Relaxed point defects in PtSbNi6 (Fm-3m)

Each is one defect in a periodic cell, named by the atoms that it adds and removes. Nearby atoms may have rearranged, and its site needn't be the most stable one. Unless it was free, the lattice is the bulk crystal's, which may come from another functional.

One interstitial H atom (HNi6PtSb, net moment 1.2 μB), relaxed in r2SCAN with the lattice free:
9
Lattice="3.6707 0 -3.6707 -3.6707 -3.6707 0 0 3.6707 -3.6707" pbc="T T T"
Ni -1.761 -1.764 -3.758
Sb 0.074 0.072 -3.743
Ni -1.761 -3.614 -1.907
Ni -3.612 -1.764 -1.907
H -1.761 -1.764 -1.907
Ni 0.089 -1.764 -1.907
Ni -1.761 0.087 -1.907
Pt -3.597 -3.599 -0.072
Ni -1.761 -1.764 -0.057
